Relaxed structures: CoHfF6

In CoHfF6, one Co atom in 4 was replaced by Cr, Fe or Cu. All runs used one cell of 32 atoms, in which the atoms and the lattice relaxed.

CoHfF6 (Fm-3m), spin-polarized, relaxed in PBEsol:
{"group": "Fm-3m", "cell": {"a": 8.011}, "sites": [["Co", "4a", 0, 0, 0], ["F", "24e", 0, 0, 0.2506], ["Hf", "4b", 0, 0, 0.5]]}

CoHfF6 (Fm-3m), spin-polarized, relaxed in r2SCAN+rVV10:
{"group": "Fm-3m", "cell": {"a": 8.006}, "sites": [["Co", "4a", 0, 0, 0], ["F", "24e", 0, 0, 0.2507], ["Hf", "4b", 0, 0, 0.5]]}

Cr substituting for Co in CoHfF6 (Fm-3m), 1 in 4, spin-polarized, relaxed in r2SCAN (doubtful: the run may have ended in a false, metastable or unconverged electronic or spin state):
{"group": "Pm-3m", "cell": {"a": 8.046}, "sites": [["Co", "3c", 0, 0.5, 0.5], ["Cr", "1a", 0, 0, 0], ["F", "6e", 0, 0, 0.2465], ["F", "6f", 0.2511, 0.5, 0.5], ["F", "12h", 0, 0.2463, 0.5], ["Hf", "1b", 0.5, 0.5, 0.5], ["Hf", "3d", 0, 0, 0.5]]}

Cr substituting for Co in CoHfF6 (Fm-3m), 1 in 4, spin-polarized, relaxed in PBEsol (doubtful: the run may have ended in a false, metastable or unconverged electronic or spin state):
{"group": "Pm-3m", "cell": {"a": 8.025}, "sites": [["Co", "3c", 0, 0.5, 0.5], ["Cr", "1a", 0, 0, 0], ["F", "6e", 0, 0, 0.2465], ["F", "6f", 0.2508, 0.5, 0.5], ["F", "12h", 0, 0.247, 0.5], ["Hf", "1b", 0.5, 0.5, 0.5], ["Hf", "3d", 0, 0, 0.5]]}

Cr substituting for Co in CoHfF6 (Fm-3m), 1 in 4, spin-polarized, relaxed in r2SCAN+rVV10 (doubtful: the run may have ended in a false, metastable or unconverged electronic or spin state):
{"group": "Pm-3m", "cell": {"a": 8.024}, "sites": [["Co", "3c", 0, 0.5, 0.5], ["Cr", "1a", 0, 0, 0], ["F", "6e", 0, 0, 0.2463], ["F", "6f", 0.2508, 0.5, 0.5], ["F", "12h", 0, 0.2466, 0.5], ["Hf", "1b", 0.5, 0.5, 0.5], ["Hf", "3d", 0, 0, 0.5]]}

Fe substituting for Co in CoHfF6 (Fm-3m), 1 in 4, spin-polarized, relaxed in r2SCAN:
{"group": "Pm-3m", "cell": {"a": 8.048}, "sites": [["Co", "3c", 0, 0.5, 0.5], ["F", "6e", 0, 0, 0.2489], ["F", "6f", 0.251, 0.5, 0.5], ["F", "12h", 0, 0.2471, 0.5], ["Fe", "1a", 0, 0, 0], ["Hf", "1b", 0.5, 0.5, 0.5], ["Hf", "3d", 0, 0, 0.5]]}

Fe substituting for Co in CoHfF6 (Fm-3m), 1 in 4, spin-polarized, relaxed in PBEsol:
{"group": "Pm-3m", "cell": {"a": 8.029}, "sites": [["Co", "3c", 0, 0.5, 0.5], ["F", "6e", 0, 0, 0.2496], ["F", "6f", 0.2509, 0.5, 0.5], ["F", "12h", 0, 0.2481, 0.5], ["Fe", "1a", 0, 0, 0], ["Hf", "1b", 0.5, 0.5, 0.5], ["Hf", "3d", 0, 0, 0.5]]}

Fe substituting for Co in CoHfF6 (Fm-3m), 1 in 4, spin-polarized, relaxed in r2SCAN+rVV10:
{"group": "Pm-3m", "cell": {"a": 8.026}, "sites": [["Co", "3c", 0, 0.5, 0.5], ["F", "6e", 0, 0, 0.2488], ["F", "6f", 0.2507, 0.5, 0.5], ["F", "12h", 0, 0.2474, 0.5], ["Fe", "1a", 0, 0, 0], ["Hf", "1b", 0.5, 0.5, 0.5], ["Hf", "3d", 0, 0, 0.5]]}

Cu substituting for Co in CoHfF6 (Fm-3m), 1 in 4, spin-polarized, relaxed in r2SCAN:
{"group": "Pm-3m", "cell": {"a": 8.025}, "sites": [["Co", "3c", 0, 0.5, 0.5], ["Cu", "1a", 0, 0, 0], ["F", "6e", 0, 0, 0.2527], ["F", "6f", 0.2502, 0.5, 0.5], ["F", "12h", 0, 0.2498, 0.5], ["Hf", "1b", 0.5, 0.5, 0.5], ["Hf", "3d", 0, 0, 0.5]]}

Cu substituting for Co in CoHfF6 (Fm-3m), 1 in 4, spin-polarized, relaxed in PBEsol (doubtful):
{"group": "Pm-3m", "cell": {"a": 8.014}, "sites": [["Co", "3c", 0, 0.5, 0.5], ["Cu", "1a", 0, 0, 0], ["F", "6e", 0, 0, 0.2534], ["F", "6f", 0.2506, 0.5, 0.5], ["F", "12h", 0, 0.2507, 0.5], ["Hf", "1b", 0.5, 0.5, 0.5], ["Hf", "3d", 0, 0, 0.5]]}

Cu substituting for Co in CoHfF6 (Fm-3m), 1 in 4, spin-polarized, relaxed in r2SCAN+rVV10:
{"group": "Pm-3m", "cell": {"a": 8.004}, "sites": [["Co", "3c", 0, 0.5, 0.5], ["Cu", "1a", 0, 0, 0], ["F", "6e", 0, 0, 0.2524], ["F", "6f", 0.25, 0.5, 0.5], ["F", "12h", 0, 0.25, 0.5], ["Hf", "1b", 0.5, 0.5, 0.5], ["Hf", "3d", 0, 0, 0.5]]}
